Relaxed surfaces of Co2Ni2PdAs (Cmcm)

Miller indices refer to the conventional cell with roughly a = 3.6 Å, b = 21.5 Å, c = 3.6 Å. A slab's termination, or an adsorbate's site, needn't be the most stable one. Unless it was free, the lattice is the bulk crystal's, which may come from another functional.

A (010) slab (2 As, 4 Co, 4 Ni and 2 Pd atoms, net moment 8.2 μB), relaxed in PBEsol:
12
Lattice="3.5571 0 0 0 3.5573 0 0 0 24.0246" pbc="T T F"
Pd 0 0.889 7.43
As 1.779 2.668 7.844
Ni 1.779 0.889 9.486
Ni 0 2.668 9.489
Co 0 0.889 11.173
Co 1.779 2.668 11.231
Co 1.779 0.889 12.793
Co 0 2.668 12.852
Ni 0 0.889 14.536
Ni 1.779 2.668 14.538
As 1.779 0.889 16.181
Pd 0 2.668 16.595
